Relaxed structures from a DFT study of perovskite SrTiO3; (110) film at -0.5% biaxial strain

They can include metastable forms, forms that only their symmetry keeps from distorting, and reference structures, such as a clean host or a free molecule. Many lattices were held, and may come from another functional. Learned potentials proposed many of the starting structures, and made any amorphous part.

A crystal, started in the perovskite structure (12 O, 4 Sr and 4 Ti atoms), loosely relaxed in PBEsol while clamped as a (110) film:
20
Lattice="3.8864 0.0182 -3.8674 3.8864 0.0182 3.8792 -0.0262 -7.783 -0.0118" pbc="T T T"
O 3.888 -2.077 -2.16
O 3.875 -5.8 -1.914
O 2.038 -0.057 -1.945
O 5.948 -5.958 -0.098
O 1.811 -5.804 -0.104
Sr 3.843 -3.981 -0.077
O 2.075 -2.085 -0.098
O 5.711 -1.894 -0.092
Sr 3.851 -0.088 -0.073
O 3.875 -5.969 1.707
O 5.741 -3.931 1.752
O 1.868 -0.058 1.752
Ti 1.882 -5.944 1.855
Ti 5.769 -5.927 1.859
O 2.025 -3.949 1.922
Ti 1.896 -2.054 1.859
Ti 5.781 -2.034 1.867
O 3.888 -1.908 1.965
Sr 3.838 -3.98 3.794
Sr 3.856 -0.09 3.802

A crystal, started in the perovskite structure (12 O, 4 Sr and 4 Ti atoms), relaxed in PBEsol while clamped as a (110) film:
20
Lattice="3.8898 0.0188 -3.873 3.8898 0.0188 3.8736 -0.033 -7.7842 -0.0006" pbc="T T T"
O 3.858 -1.949 -2.091
Ti 5.746 -5.774 -1.977
Ti 5.764 -1.88 -1.976
O 3.841 -5.807 -1.814
O 1.886 -3.888 -1.822
O 5.793 0.023 -1.822
Sr 3.803 -7.737 -0.035
Sr 7.691 -7.721 -0.035
O 1.76 -5.966 -0.017
O 5.927 -5.688 -0.016
Sr 3.818 -3.848 -0.035
Sr 7.71 -3.826 -0.035
O 5.667 -2.055 -0.016
O 2.054 -1.815 -0.016
O 3.841 -5.841 1.782
O 1.921 -3.888 1.791
O 5.827 0.023 1.791
Ti 5.748 -5.772 1.896
Ti 5.762 -1.882 1.897
O 3.858 -1.914 2.06

A crystal, started in the perovskite structure (SrTiO3), relaxed in r2SCAN+rVV10 while clamped as a (110) film:
{"group": "Cm", "cell": {"a": 7.787, "b": 7.756, "c": 5.484, "beta": 134.73}, "sites": [["O", "2a", 0.0279, 0, 0.5286], ["O", "2a", 0.4747, 0, 0.4798], ["O", "4b", 0.2515, 0.2645, 0.5044], ["O", "4b", 0.2515, 0.2623, 0.0043], ["Sr", "2a", 0.4977, 0, 0.0005], ["Sr", "2a", 0.4977, 0.5, 0.0006], ["Ti", "4b", 0.4958, 0.2502, 0.4986]]}

A crystal, started in the perovskite structure (SrTiO3), relaxed in LDA while clamped as a (110) film:
{"group": "C2/m", "cell": {"a": 7.682, "b": 7.669, "c": 5.423, "beta": 134.52}, "sites": [["O", "4g", 0, 0.2588, 0], ["O", "4h", 0, 0.2764, 0.5], ["O", "4i", 0.2151, 0, 0.4829], ["Sr", "4i", 0.2498, 0.5, 0], ["Ti", "4f", 0.25, 0.25, 0.5]]}
